Relaxed structures from a DFT study of a Si dangling bond (backed by two Si and one O) near the interface of Al2O3 on Si(001)

They can include metastable forms and reference structures, such as a clean host or a free molecule. Learned potentials proposed many of the starting structures, and made any amorphous part.

A reaction's end (Al54H6O93Si104), relaxed in r2SCAN:
257
Lattice="10.8885 0 0 0 10.8885 0 0.0498 0.3116 31.9149" pbc="T T T"
O 1.45 4.245 0.033
O 4.033 7.094 0.105
Si 8.368 2.58 0.547
Si 0.236 5.296 0.524
Si 5.105 5.922 0.53
Si 6.003 10.43 0.491
Si 7.734 8.763 0.635
Si 10.694 0.439 0.679
Si 2.561 3.19 0.692
Si 3.041 8.256 0.712
Si 6.864 1.339 1.838
Si 1.381 6.963 1.804
Si 6.803 6.975 1.837
Si 9.563 4.167 1.872
Si 9.491 9.697 1.879
Si 1.429 1.551 1.954
Si 4.103 4.342 1.98
Si 4.31 9.681 1.997
Si 5.513 2.841 3.149
Si 2.84 0.157 3.23
Si 8.203 5.591 3.159
Si 0.032 8.315 3.17
Si 8.204 0.138 3.344
Si 0.005 2.857 3.318
Si 2.706 5.662 3.308
Si 5.541 8.271 3.37
Si 6.854 4.219 4.542
Si 1.415 9.676 4.548
Si 4.153 1.54 4.596
Si 1.381 4.25 4.64
Si 9.556 6.959 4.559
Si 9.564 1.502 4.679
Si 4.104 6.961 4.67
Si 6.879 9.644 4.704
Si 5.49 5.563 5.946
Si 0.069 0.128 5.961
Si 5.488 0.161 5.987
Si 2.768 2.878 5.963
Si 8.191 2.892 5.977
Si 0.019 5.615 5.97
Si 2.746 8.339 5.978
Si 8.244 8.285 6.011
Si 1.411 1.501 7.329
Si 4.131 4.228 7.322
Si 9.557 4.247 7.338
Si 6.845 6.924 7.333
Si 1.397 6.968 7.338
Si 4.111 9.686 7.341
Si 9.607 9.67 7.339
Si 6.848 1.522 7.351
Si 2.754 0.143 8.707
Si 8.234 0.147 8.687
Si 0.032 2.863 8.683
Si 5.476 2.885 8.695
Si 2.775 5.592 8.678
Si 8.206 5.591 8.711
Si 0.055 8.326 8.709
Si 5.482 8.307 8.684
Si 4.119 1.513 10.034
Si 1.4 4.231 10.029
Si 9.566 6.982 10.05
Si 6.865 9.669 10.037
Si 9.569 1.507 10.085
Si 6.847 4.229 10.066
Si 4.135 6.938 10.063
Si 1.395 9.676 10.091
Si 5.519 0.18 11.363
Si 2.743 2.849 11.385
Si 8.174 2.857 11.439
Si 0.04 5.613 11.37
Si 5.534 5.609 11.441
Si 2.762 8.291 11.416
Si 8.209 8.32 11.437
Si 0.028 0.139 11.471
Si 4.161 4.174 12.697
Si 9.533 4.292 12.712
Si 4.182 9.684 12.668
Si 1.401 1.518 12.806
Si 6.825 1.487 12.838
Si 1.381 6.931 12.779
Si 6.902 6.963 12.854
Si 9.52 9.681 12.85
Si 2.822 5.519 14.008
Si 10.84 2.941 14.056
Si 5.53 8.424 14.098
Si 2.849 10.982 14.055
Si 5.441 2.859 14.179
Si 8.263 5.568 14.238
Si 10.876 8.271 14.164
Si 8.148 0.151 14.271
Si 4.147 6.979 15.256
Si 1.441 4.188 15.363
Si 1.429 9.67 15.37
Si 9.491 1.662 15.52
Si 4.09 1.451 15.558
Si 6.811 4.2 15.558
Si 9.601 6.941 15.686
Si 6.771 9.683 15.712
Si 0.443 0.596 16.415
Si 2.142 2.271 16.562
Si 2.671 8.138 16.619
Si 5.688 5.935 16.656
Si 0.52 5.803 16.759
Si 7.946 2.723 17.05
Si 7.989 8.116 17.026
Si 5.594 0.418 17.099
O 1.577 7.012 17.168
O 6.864 6.927 17.287
O 6.975 1.362 17.514
H 4.624 2.927 17.74
H 0.134 0.314 17.846
H 4.888 5.46 17.797
O 3.599 8.719 17.796
O 2.168 2.35 18.226
H 5.035 3.303 18.236
O 0.429 5.036 18.205
O 8.527 8.769 18.398
O 8.281 3.345 18.48
O 5.199 0.356 18.739
Al 1.058 3.627 19.248
Al 1.609 0.853 19.285
O 1.508 10.028 19.279
Al 7.024 0.885 19.414
Al 3.745 8.268 19.455
O 8.786 0.614 19.611
O 2.503 4.667 19.595
O 5.452 7.629 19.598
O 0.343 2.053 19.695
Al 1.169 6.051 19.748
O 5.421 4.718 19.849
O 7.933 5.616 19.863
Al 8.655 9.639 19.94
Al 6.274 6.17 20.038
O 2.262 7.473 20.003
O 10.702 7.213 20.092
Al 7.645 3.779 20.156
O 6.582 2.301 20.316
O 6.917 10.168 20.334
Al 4.436 0.205 20.423
Al 0.869 8.784 20.357
O 2.893 1.055 20.508
Al 9.834 1.599 20.639
Al 3.903 4.436 20.586
O 0.277 4.686 20.574
Al 9.137 6.631 20.708
O 4.287 9.397 20.711
O 10.183 9.634 20.809
Al 6.032 8.715 20.981
O 8.095 8.108 21.09
O 9.079 3.134 21.171
O 4.138 3.039 21.633
O 6.118 6.628 21.79
O 5.233 0.733 21.927
O 3.413 5.505 22.009
O 10.62 0.932 22.054
Al 2.811 1.915 22.058
Al 5.855 2.502 22.068
O 6.938 4.059 22.057
O 1.392 9.214 22.114
Al 10.451 4.433 22.15
O 9.095 5.69 22.238
O 1.525 3.127 22.374
Al 10.654 10.035 22.522
O 6.23 9.139 22.747
Al 4.664 6.47 22.756
O 7.376 1.671 22.907
Al 8.219 8.446 22.893
Al 6.68 10.932 22.91
Al 8.334 3.121 22.98
Al 2.183 4.65 22.983
O 0.729 5.609 23.061
Al 7.234 5.578 23.102
O 10.009 8.305 23.182
O 2.183 0.904 23.338
O 3.994 7.966 23.269
O 8.366 10.219 23.256
Al 2.44 8.771 23.413
Al 0.432 1.808 23.522
O 10.078 3.171 23.456
O 5.304 2.732 23.97
O 5.498 5.571 23.989
Al 10.914 6.994 23.953
O 7.668 7.15 23.963
O 7.958 4.349 24.315
Al 4.994 9.182 24.282
O 10.765 10.819 24.252
O 3.004 4.125 24.428
O 5.75 10.831 24.506
O 1.477 7.844 24.579
Al 4.764 4.205 24.711
O 3.216 9.767 24.72
Al 9.147 10.486 24.843
Al 2.16 0.447 25.092
Al 5.087 1.425 25.094
O 1.049 2.059 25.304
O 10.259 6.162 25.362
Al 8.879 5.064 25.597
O 5.721 8.291 25.65
O 3.459 1.579 25.707
Al 7.41 7.68 25.651
O 8.563 9.05 25.706
Al 2.324 3.166 25.858
O 8.572 0.616 26.189
Al 2.01 8.441 26.204
O 7.727 6.098 26.448
O 1.449 10.223 26.439
O 4.5 4.345 26.489
O 1.857 4.919 26.544
O 5.887 2.022 26.567
O 9.881 4.226 26.814
O 3.48 7.439 26.761
Al 0.29 5.747 26.917
Al 3.397 5.705 27.065
Al 7.367 1.375 27.179
O 0.81 7.523 27.187
Al 5.194 8.112 27.42
Al 8.237 9.754 27.37
O 2.737 2.898 27.74
Al 4.734 2.866 27.679
O 7.259 8.29 27.685
Al 0.418 10.864 27.742
Al 9.683 2.981 27.997
O 9.947 9.725 27.963
O 7.971 2.653 28.179
Al 7.622 6.59 28.175
O 7.06 10.891 28.217
O 10.625 1.521 28.337
O 5.662 6.544 28.266
O 4.688 9.429 28.378
O 9.446 6.886 28.529
Al 10.652 8.133 28.487
O 0.526 5.227 28.684
O 4.436 1.356 28.773
O 3.323 5.282 28.849
Al 1.914 4.195 28.885
O 1.805 10.94 28.934
Al 2.707 1.543 28.951
O 5.608 3.778 28.957
Al 5.46 10.756 29.118
O 7.967 5.227 29.298
Al 5.009 5.402 29.418
Al 7.29 3.639 29.531
Al 9.82 5.41 29.619
O 9.913 3.516 29.686
O 1.651 2.691 29.901
O 0.574 8.577 29.892
Al 10.855 2.074 30.183
Al 1.408 9.942 30.376
O 5.707 10.92 30.837
O 0.395 0.427 31.03
O 5.531 5.556 31.036
O 7.537 3.159 31.153
O 10.295 6.019 31.167
H 8.203 8.698 31.165
H 3.432 2.879 31.53
O 2.631 9.623 31.5
O 9.787 1.986 31.883

A reaction's end (Al54H6O93Si104), relaxed in r2SCAN:
257
Lattice="10.8885 0 0 0 10.8885 0 0.0498 0.3116 31.9149" pbc="T T T"
O 1.45 4.245 0.033
O 4.033 7.094 0.105
Si 8.368 2.581 0.547
Si 0.237 5.297 0.524
Si 5.105 5.922 0.531
Si 6.004 10.431 0.491
Si 7.735 8.764 0.636
Si 10.695 0.44 0.679
Si 2.562 3.19 0.692
Si 3.042 8.256 0.713
Si 6.864 1.339 1.839
Si 1.381 6.964 1.804
Si 6.803 6.975 1.838
Si 9.564 4.167 1.872
Si 9.492 9.697 1.88
Si 1.43 1.551 1.954
Si 4.103 4.343 1.98
Si 4.311 9.681 1.998
Si 5.513 2.841 3.149
Si 2.841 0.158 3.23
Si 8.204 5.592 3.16
Si 0.033 8.316 3.171
Si 8.205 0.138 3.345
Si 0.006 2.858 3.319
Si 2.707 5.662 3.308
Si 5.542 8.271 3.371
Si 6.855 4.219 4.542
Si 1.416 9.676 4.548
Si 4.154 1.54 4.596
Si 1.381 4.25 4.64
Si 9.557 6.96 4.56
Si 9.564 1.503 4.679
Si 4.105 6.962 4.671
Si 6.88 9.645 4.705
Si 5.49 5.564 5.947
Si 0.07 0.128 5.961
Si 5.488 0.161 5.987
Si 2.769 2.878 5.964
Si 8.192 2.893 5.977
Si 0.02 5.615 5.97
Si 2.747 8.34 5.979
Si 8.245 8.286 6.011
Si 1.411 1.502 7.329
Si 4.131 4.229 7.322
Si 9.558 4.248 7.338
Si 6.846 6.925 7.334
Si 1.397 6.968 7.338
Si 4.112 9.687 7.342
Si 9.607 9.67 7.339
Si 6.849 1.522 7.351
Si 2.754 0.144 8.707
Si 8.235 0.147 8.687
Si 0.032 2.864 8.684
Si 5.477 2.886 8.695
Si 2.776 5.593 8.678
Si 8.207 5.591 8.712
Si 0.056 8.327 8.71
Si 5.483 8.308 8.684
Si 4.12 1.514 10.034
Si 1.401 4.232 10.029
Si 9.566 6.983 10.05
Si 6.866 9.67 10.037
Si 9.57 1.507 10.085
Si 6.848 4.229 10.066
Si 4.136 6.939 10.064
Si 1.396 9.676 10.091
Si 5.52 0.181 11.363
Si 2.744 2.85 11.385
Si 8.175 2.858 11.44
Si 0.041 5.613 11.37
Si 5.534 5.609 11.441
Si 2.762 8.291 11.417
Si 8.21 8.32 11.437
Si 0.028 0.139 11.471
Si 4.161 4.174 12.697
Si 9.534 4.292 12.712
Si 4.182 9.685 12.668
Si 1.401 1.518 12.806
Si 6.825 1.488 12.839
Si 1.381 6.931 12.78
Si 6.903 6.964 12.854
Si 9.52 9.681 12.851
Si 2.822 5.519 14.009
Si 10.84 2.941 14.056
Si 5.53 8.424 14.098
Si 2.849 10.983 14.055
Si 5.441 2.859 14.179
Si 8.264 5.568 14.239
Si 10.877 8.272 14.164
Si 8.148 0.151 14.272
Si 4.147 6.979 15.256
Si 1.442 4.188 15.364
Si 1.43 9.67 15.369
Si 9.491 1.662 15.521
Si 4.09 1.451 15.558
Si 6.811 4.2 15.558
Si 9.601 6.941 15.687
Si 6.771 9.684 15.713
Si 0.443 0.595 16.415
Si 2.141 2.27 16.563
Si 2.671 8.138 16.619
Si 5.688 5.935 16.656
Si 0.52 5.803 16.759
Si 7.989 8.117 17.026
Si 5.594 0.417 17.099
Si 7.947 2.723 17.05
O 1.577 7.012 17.168
O 6.864 6.927 17.286
O 6.976 1.361 17.514
H 4.622 2.927 17.738
H 0.134 0.311 17.846
H 4.888 5.46 17.796
O 3.599 8.719 17.795
O 2.168 2.349 18.227
H 5.029 3.307 18.234
O 0.429 5.036 18.206
O 8.527 8.769 18.399
O 8.282 3.346 18.48
O 5.198 0.356 18.739
Al 1.058 3.626 19.249
Al 1.61 0.853 19.286
O 1.509 10.028 19.279
Al 7.024 0.885 19.415
Al 3.745 8.269 19.454
O 8.785 0.614 19.612
O 2.503 4.667 19.594
O 5.452 7.63 19.596
O 0.344 2.052 19.696
Al 1.169 6.05 19.748
O 5.42 4.718 19.849
O 7.932 5.617 19.863
Al 8.655 9.64 19.942
Al 6.273 6.17 20.036
O 2.262 7.473 20.002
O 10.702 7.212 20.092
Al 7.645 3.779 20.156
O 6.583 2.302 20.316
O 6.916 10.168 20.335
Al 4.436 0.204 20.424
Al 0.869 8.783 20.357
O 2.894 1.055 20.509
Al 9.834 1.599 20.64
Al 3.902 4.436 20.587
O 0.279 4.685 20.576
Al 9.136 6.632 20.707
O 4.287 9.396 20.712
O 10.184 9.634 20.809
Al 6.032 8.713 20.983
O 8.095 8.109 21.09
O 9.079 3.135 21.171
O 4.138 3.039 21.634
O 6.116 6.632 21.787
O 5.233 0.733 21.928
O 3.412 5.505 22.01
O 10.62 0.932 22.055
Al 2.813 1.913 22.06
Al 5.856 2.502 22.069
O 6.938 4.06 22.057
O 1.392 9.213 22.114
Al 10.449 4.434 22.15
O 9.094 5.691 22.238
O 1.526 3.124 22.376
Al 10.655 10.035 22.523
O 6.229 9.139 22.748
Al 4.664 6.471 22.756
O 7.376 1.671 22.907
Al 8.219 8.447 22.894
Al 6.68 10.932 22.911
Al 8.334 3.12 22.98
Al 2.182 4.649 22.983
O 0.728 5.608 23.062
Al 7.234 5.578 23.102
O 10.009 8.305 23.182
O 2.184 0.901 23.338
O 3.994 7.966 23.269
O 8.366 10.22 23.256
Al 2.44 8.771 23.413
Al 0.434 1.809 23.52
O 10.078 3.172 23.456
O 5.304 2.732 23.97
O 5.498 5.571 23.987
Al 10.915 6.994 23.954
O 7.667 7.15 23.963
O 7.959 4.35 24.314
Al 4.994 9.182 24.282
O 10.766 10.817 24.253
O 3.004 4.126 24.428
O 5.749 10.831 24.506
O 1.477 7.844 24.579
Al 4.764 4.206 24.711
O 3.216 9.766 24.723
Al 9.148 10.486 24.844
Al 2.16 0.447 25.093
Al 5.088 1.425 25.094
O 1.049 2.06 25.303
O 10.259 6.162 25.363
Al 8.879 5.064 25.597
O 3.459 1.579 25.707
Al 7.41 7.681 25.651
O 5.721 8.291 25.651
O 8.564 9.05 25.706
Al 2.324 3.166 25.858
O 8.572 0.616 26.189
Al 2.012 8.442 26.203
O 7.727 6.098 26.449
O 1.45 10.223 26.44
O 4.501 4.346 26.488
O 1.857 4.919 26.545
O 5.888 2.022 26.567
O 9.881 4.226 26.814
O 3.481 7.439 26.761
Al 0.291 5.748 26.917
Al 3.397 5.705 27.064
Al 7.367 1.375 27.179
O 0.811 7.524 27.186
Al 5.194 8.112 27.42
Al 8.238 9.755 27.37
O 2.739 2.898 27.739
Al 4.734 2.867 27.68
O 7.26 8.291 27.686
Al 0.419 10.864 27.743
Al 9.683 2.981 27.997
O 9.948 9.725 27.963
O 7.972 2.653 28.179
Al 7.623 6.59 28.175
O 7.061 10.891 28.217
O 10.625 1.522 28.337
O 5.663 6.545 28.266
O 4.688 9.43 28.378
O 9.447 6.886 28.529
Al 10.653 8.133 28.487
O 0.526 5.228 28.684
O 4.437 1.356 28.774
O 3.324 5.282 28.848
Al 1.915 4.196 28.884
O 1.806 10.941 28.934
Al 2.708 1.543 28.951
O 5.608 3.779 28.957
Al 5.46 10.756 29.118
O 7.968 5.227 29.298
Al 5.009 5.402 29.418
Al 7.29 3.639 29.531
Al 9.821 5.411 29.619
O 9.914 3.517 29.686
O 1.652 2.692 29.9
O 0.575 8.578 29.892
Al 10.856 2.075 30.183
Al 1.409 9.942 30.377
O 5.708 10.92 30.837
O 0.396 0.428 31.03
O 5.532 5.556 31.036
O 7.537 3.16 31.153
O 10.295 6.02 31.168
H 8.203 8.698 31.165
H 3.432 2.88 31.53
O 2.631 9.623 31.501
O 9.787 1.986 31.883

A reaction's end (Al54H6O93Si104), relaxed in r2SCAN:
257
Lattice="10.8885 0 0 0 10.8885 0 0.0498 0.3116 31.9149" pbc="T T T"
O 1.45 4.245 0.033
O 4.032 7.094 0.106
Si 8.368 2.581 0.547
Si 0.236 5.297 0.524
Si 5.105 5.922 0.531
Si 6.003 10.431 0.491
Si 7.735 8.764 0.636
Si 10.694 0.44 0.679
Si 2.562 3.19 0.692
Si 3.041 8.256 0.713
Si 6.864 1.339 1.839
Si 1.381 6.964 1.804
Si 6.803 6.975 1.837
Si 9.563 4.167 1.872
Si 9.491 9.697 1.88
Si 1.43 1.551 1.954
Si 4.103 4.343 1.98
Si 4.311 9.681 1.998
Si 5.513 2.841 3.149
Si 2.84 0.158 3.23
Si 8.204 5.592 3.16
Si 0.032 8.316 3.171
Si 8.204 0.138 3.345
Si 0.006 2.858 3.319
Si 2.706 5.662 3.308
Si 5.541 8.271 3.371
Si 6.854 4.219 4.542
Si 1.416 9.676 4.548
Si 4.154 1.54 4.596
Si 1.381 4.25 4.64
Si 9.556 6.959 4.56
Si 9.564 1.503 4.679
Si 4.104 6.961 4.671
Si 6.88 9.645 4.705
Si 5.49 5.563 5.947
Si 0.07 0.128 5.961
Si 5.488 0.161 5.987
Si 2.769 2.878 5.964
Si 8.192 2.892 5.977
Si 0.019 5.615 5.97
Si 2.747 8.34 5.979
Si 8.245 8.286 6.011
Si 1.411 1.501 7.329
Si 4.131 4.229 7.322
Si 9.558 4.247 7.338
Si 6.846 6.924 7.334
Si 1.397 6.968 7.338
Si 4.111 9.686 7.342
Si 9.607 9.67 7.339
Si 6.848 1.522 7.351
Si 2.754 0.143 8.707
Si 8.234 0.147 8.687
Si 0.032 2.863 8.684
Si 5.476 2.885 8.695
Si 2.775 5.592 8.678
Si 8.206 5.591 8.712
Si 0.055 8.326 8.71
Si 5.483 8.307 8.684
Si 4.119 1.513 10.035
Si 1.4 4.231 10.029
Si 9.566 6.982 10.05
Si 6.865 9.669 10.037
Si 9.569 1.507 10.085
Si 6.847 4.229 10.066
Si 4.135 6.938 10.064
Si 1.396 9.676 10.091
Si 5.519 0.18 11.364
Si 2.743 2.849 11.385
Si 8.174 2.857 11.44
Si 0.04 5.612 11.37
Si 5.534 5.609 11.442
Si 2.762 8.29 11.417
Si 8.209 8.32 11.437
Si 0.027 0.138 11.472
Si 4.16 4.174 12.697
Si 9.533 4.291 12.713
Si 4.182 9.684 12.668
Si 1.401 1.518 12.806
Si 6.825 1.487 12.839
Si 1.381 6.931 12.78
Si 6.902 6.963 12.854
Si 9.519 9.68 12.851
Si 2.821 5.519 14.009
Si 10.839 2.941 14.057
Si 5.529 8.423 14.099
Si 2.848 10.982 14.055
Si 5.44 2.858 14.179
Si 8.263 5.567 14.239
Si 10.876 8.271 14.164
Si 8.148 0.15 14.272
Si 4.146 6.979 15.257
Si 1.441 4.187 15.364
Si 1.429 9.669 15.37
Si 9.49 1.661 15.521
Si 4.089 1.45 15.559
Si 6.81 4.199 15.557
Si 9.6 6.94 15.687
Si 6.771 9.683 15.713
Si 0.442 0.595 16.415
Si 2.14 2.269 16.563
Si 2.67 8.138 16.619
Si 5.688 5.934 16.657
Si 0.519 5.802 16.76
Si 7.945 2.723 17.05
Si 7.988 8.116 17.027
Si 5.593 0.417 17.099
O 1.576 7.012 17.169
O 6.863 6.926 17.287
O 6.974 1.363 17.514
H 4.613 2.926 17.745
H 0.133 0.312 17.846
H 4.888 5.458 17.797
O 3.598 8.719 17.795
O 2.168 2.348 18.226
H 5.029 3.301 18.236
O 0.429 5.035 18.207
O 8.526 8.768 18.399
O 8.28 3.346 18.48
O 5.198 0.355 18.739
Al 1.06 3.626 19.249
Al 1.609 0.852 19.287
O 1.508 10.027 19.279
Al 7.023 0.885 19.415
Al 3.745 8.268 19.455
O 8.785 0.614 19.611
O 2.506 4.666 19.592
O 5.452 7.63 19.596
O 0.344 2.052 19.696
Al 1.17 6.05 19.749
O 5.423 4.717 19.85
O 7.932 5.617 19.863
Al 8.655 9.64 19.941
Al 6.273 6.171 20.036
O 2.262 7.473 20.003
O 10.702 7.211 20.093
Al 7.642 3.78 20.156
O 6.582 2.301 20.317
O 6.916 10.169 20.335
Al 4.437 0.204 20.424
Al 0.869 8.783 20.357
O 2.894 1.054 20.509
Al 9.833 1.6 20.64
Al 3.904 4.436 20.586
O 0.282 4.684 20.578
Al 9.136 6.633 20.707
O 4.287 9.396 20.712
O 10.183 9.634 20.809
Al 6.032 8.713 20.983
O 8.094 8.11 21.09
O 9.078 3.136 21.17
O 4.139 3.039 21.633
O 6.116 6.631 21.788
O 5.232 0.733 21.929
O 3.412 5.504 22.009
O 10.619 0.932 22.054
Al 2.815 1.911 22.06
Al 5.856 2.502 22.069
O 6.938 4.06 22.058
Al 10.448 4.436 22.15
O 1.391 9.213 22.114
O 9.094 5.692 22.237
O 1.528 3.122 22.378
Al 10.654 10.035 22.523
O 6.23 9.139 22.748
Al 4.663 6.47 22.756
O 7.375 1.671 22.907
Al 8.218 8.447 22.894
Al 6.679 10.932 22.912
Al 8.333 3.121 22.98
Al 2.181 4.649 22.982
O 0.728 5.607 23.062
Al 7.234 5.578 23.102
O 10.008 8.305 23.182
O 2.185 0.899 23.338
O 3.994 7.966 23.269
O 8.365 10.22 23.257
Al 2.439 8.771 23.413
Al 0.434 1.81 23.519
O 10.078 3.172 23.454
O 5.303 2.732 23.97
O 5.497 5.571 23.987
Al 10.914 6.994 23.953
O 7.667 7.15 23.963
O 7.958 4.35 24.314
Al 4.993 9.181 24.283
O 10.766 10.816 24.253
O 3.004 4.127 24.428
O 5.748 10.831 24.507
O 1.476 7.843 24.579
Al 4.764 4.206 24.711
O 3.215 9.763 24.726
Al 9.148 10.486 24.844
Al 2.158 0.447 25.093
Al 5.086 1.425 25.094
O 1.049 2.06 25.302
O 10.258 6.163 25.363
Al 8.879 5.064 25.597
O 3.458 1.579 25.707
Al 7.41 7.68 25.652
O 5.721 8.29 25.651
O 8.564 9.05 25.706
Al 2.323 3.166 25.858
O 8.572 0.616 26.189
Al 2.013 8.443 26.202
O 7.726 6.098 26.449
O 1.448 10.224 26.44
O 4.501 4.346 26.489
O 1.856 4.92 26.544
O 5.887 2.022 26.567
O 9.881 4.226 26.814
O 3.481 7.439 26.76
Al 0.29 5.748 26.917
Al 3.396 5.705 27.064
Al 7.367 1.375 27.179
O 0.812 7.524 27.186
Al 5.194 8.112 27.42
Al 8.237 9.755 27.37
O 2.737 2.899 27.739
Al 4.734 2.867 27.679
O 7.26 8.291 27.686
Al 0.418 10.864 27.744
Al 9.683 2.981 27.996
O 9.947 9.725 27.964
O 7.971 2.654 28.179
Al 7.623 6.59 28.174
O 7.06 10.891 28.217
O 10.625 1.522 28.337
O 5.663 6.545 28.267
O 4.688 9.43 28.378
O 9.448 6.885 28.526
Al 10.653 8.133 28.486
O 0.526 5.228 28.684
O 4.436 1.356 28.773
O 3.324 5.282 28.848
Al 1.915 4.196 28.884
O 1.805 10.941 28.934
Al 2.707 1.543 28.95
O 5.608 3.779 28.957
Al 5.46 10.757 29.118
O 7.967 5.227 29.298
Al 5.009 5.402 29.418
Al 7.29 3.64 29.531
Al 9.821 5.411 29.619
O 9.913 3.517 29.686
O 1.652 2.691 29.9
O 0.574 8.578 29.892
Al 10.855 2.075 30.183
Al 1.408 9.942 30.377
O 5.707 10.92 30.837
O 0.395 0.428 31.03
O 5.531 5.556 31.036
O 7.537 3.159 31.153
O 10.295 6.02 31.168
H 8.205 8.7 31.166
H 3.432 2.88 31.53
O 2.63 9.623 31.501
O 9.787 1.986 31.883
